Relaxed structures: Fm-3m Ag(110) on Im-3m Nb(110)

2 cells of Ag(110) on 3 of Nb(110), with [1-10] along [1-1-1]; the film is strained by −1.2% and −1.2% in the plane and +1.3% along its normal. The learned potential PET-MAD placed the film on the substrate, for up to three pairs of terminations. DFT then relaxed up to 6 Å on each side of the interface, with the rest of the substrate held and the rest of the film rigid, and the same atoms of each slab alone.

The interface (Ag16Nb15), relaxed in r2SCAN+rVV10:
31
Lattice="2.8529 0 0 0 8.0692 0 0 0 35.84" pbc="T T F"
Nb 1.899 2.686 7.076
Nb 0.949 5.376 7.076
Nb 2.85 8.065 7.076
Nb 0.949 1.343 9.302
Nb 2.851 4.033 9.302
Nb 1.9 6.723 9.302
Nb 0 0 11.649
Nb 1.902 2.69 11.649
Nb 0.951 5.38 11.649
Nb 0.953 1.348 13.915
Nb 2.847 4.037 13.95
Nb 1.913 6.727 13.949
Nb 0.09 0.063 16.229
Nb 1.822 2.639 16.234
Nb 0.955 5.385 16.238
Ag 2.629 3.923 18.51
Ag 2.135 6.857 18.506
Ag 0.945 1.353 18.919
Ag 0.957 5.395 20.435
Ag 2.326 2.989 21.183
Ag 2.362 7.8 21.185
Ag 0.894 1.363 22.983
Ag 0.837 5.398 23.053
Ag 2.291 3.381 24.403
Ag 2.291 7.415 24.403
Ag 0.869 1.363 25.849
Ag 0.869 5.397 25.849
Ag 2.293 3.381 27.352
Ag 2.293 7.415 27.352
Ag 0.864 1.363 28.707
Ag 0.864 5.397 28.707

The strained slab of Fm-3m Ag(110) alone (Ag16), relaxed in r2SCAN+rVV10:
16
Lattice="2.8529 0 0 0 8.0692 0 0 0 24" pbc="T T F"
Ag 2.309 3.386 6.979
Ag 2.309 7.421 6.979
Ag 0.883 1.369 8.325
Ag 0.883 5.403 8.325
Ag 2.31 3.386 9.813
Ag 2.31 7.42 9.813
Ag 0.883 1.368 11.257
Ag 0.883 5.403 11.257
Ag 2.309 3.385 12.734
Ag 2.309 7.42 12.734
Ag 0.886 1.367 14.18
Ag 0.886 5.402 14.18
Ag 2.311 3.385 15.683
Ag 2.311 7.42 15.683
Ag 0.882 1.367 17.038
Ag 0.882 5.402 17.038
